Relaxed structures: KTaO3/KTa0.25Sb0.75O3 on NaTaO3(001)

Each layer is strained to the substrate's lattice, and an alloy is one ordered cell. In a superlattice, the layers' middles were held while the interfaces relaxed.

A superlattice of the two layers (K24O72Sb8Ta16), relaxed in r2SCAN:
120
Lattice="5.49 0 0 0 5.49 0 0.0001 0 48.204" pbc="T T T"
Ta 2.745 2.745 -0.004
O 0.001 0 2.005
K 2.745 0 2.006
K 0 2.745 2.006
O 2.746 2.745 2.005
Sb 0 0 4
O 1.361 1.384 3.998
O 4.106 1.361 3.998
Sb 2.745 2.745 4.004
O 1.384 4.128 3.998
O 4.129 4.106 3.998
O 0 0 5.997
K 2.745 0 5.99
K 0 2.745 5.99
O 2.745 2.745 5.995
Ta 0 0 8
O 1.377 1.375 8
O 4.115 1.377 8
Sb 2.745 2.745 8
O 1.375 4.113 8
O 4.113 4.115 8
O 0 0 10.002
K 2.745 0 10.009
K 0 2.745 10.009
O 2.745 2.745 10.005
Sb 0 0 11.999
O 1.361 1.385 11.999
O 4.106 1.361 11.999
Sb 2.745 2.745 11.999
O 1.385 4.129 11.999
O 4.129 4.105 11.999
O 0 0 13.996
K 2.745 0 13.99
K 0 2.745 13.99
O 2.745 2.745 13.993
Ta 0 0 16.001
O 1.377 1.375 16
O 4.115 1.377 16
Sb 2.745 2.745 16
O 1.375 4.113 16
O 4.113 4.115 16
O 0 0 18.004
K 2.745 0 18.012
K 0 2.745 18.012
O 2.745 2.745 18.007
Sb 0 0 20.004
O 1.361 1.384 20.006
O 4.106 1.361 20.006
Sb 2.745 2.745 20.001
O 1.384 4.129 20.006
O 4.129 4.106 20.006
O 0 0 22.002
K 2.745 0 22
K 0 2.745 22
O 2.745 2.745 22.001
Ta 0 0 24.013
O 1.377 1.367 24.021
O 4.123 1.377 24.021
Ta 2.745 2.745 24.012
O 1.367 4.112 24.021
O 4.113 4.122 24.021
O 0 0 26.025
K 2.745 0 26.027
K 0 2.745 26.026
O 2.745 2.745 26.025
Ta 0 0 28.043
O 1.37 1.375 28.043
O 4.114 1.37 28.043
Ta 2.745 2.745 28.043
O 1.375 4.12 28.043
O 4.12 4.114 28.043
O 0 0 30.06
K 2.745 0 30.06
K 0 2.745 30.06
O 2.745 2.745 30.06
Ta 0 0 32.078
O 1.372 1.373 32.078
O 4.117 1.372 32.078
Ta 2.745 2.745 32.078
O 1.373 4.118 32.078
O 4.118 4.117 32.078
O 0 0 34.094
K 2.745 0 34.094
K 0 2.745 34.094
O 2.745 2.745 34.094
Ta 0 0 36.109
O 1.372 1.373 36.109
O 4.117 1.372 36.109
Ta 2.745 2.745 36.109
O 1.373 4.118 36.109
O 4.118 4.117 36.109
O 0 0 38.125
K 2.745 0 38.125
K 0 2.745 38.125
O 2.745 2.745 38.125
Ta 0 0 40.141
O 1.375 1.371 40.141
O 4.12 1.374 40.141
Ta 2.745 2.745 40.141
O 1.371 4.116 40.141
O 4.116 4.119 40.141
O 0 0 42.156
K 2.745 0 42.157
K 0 2.745 42.157
O 2.745 2.745 42.157
Ta 0.001 0 44.172
O 1.372 1.373 44.171
O 4.117 1.372 44.171
Ta 2.746 2.745 44.172
O 1.374 4.118 44.171
O 4.119 4.117 44.171
O 0.001 0 46.188
K 2.746 0 46.186
K 0.001 2.745 46.186
O 2.746 2.745 46.188
Ta 0 0 48.199
O 1.377 1.369 48.19
O 4.122 1.375 48.19
O 1.372 4.115 48.19
O 4.117 4.119 48.19
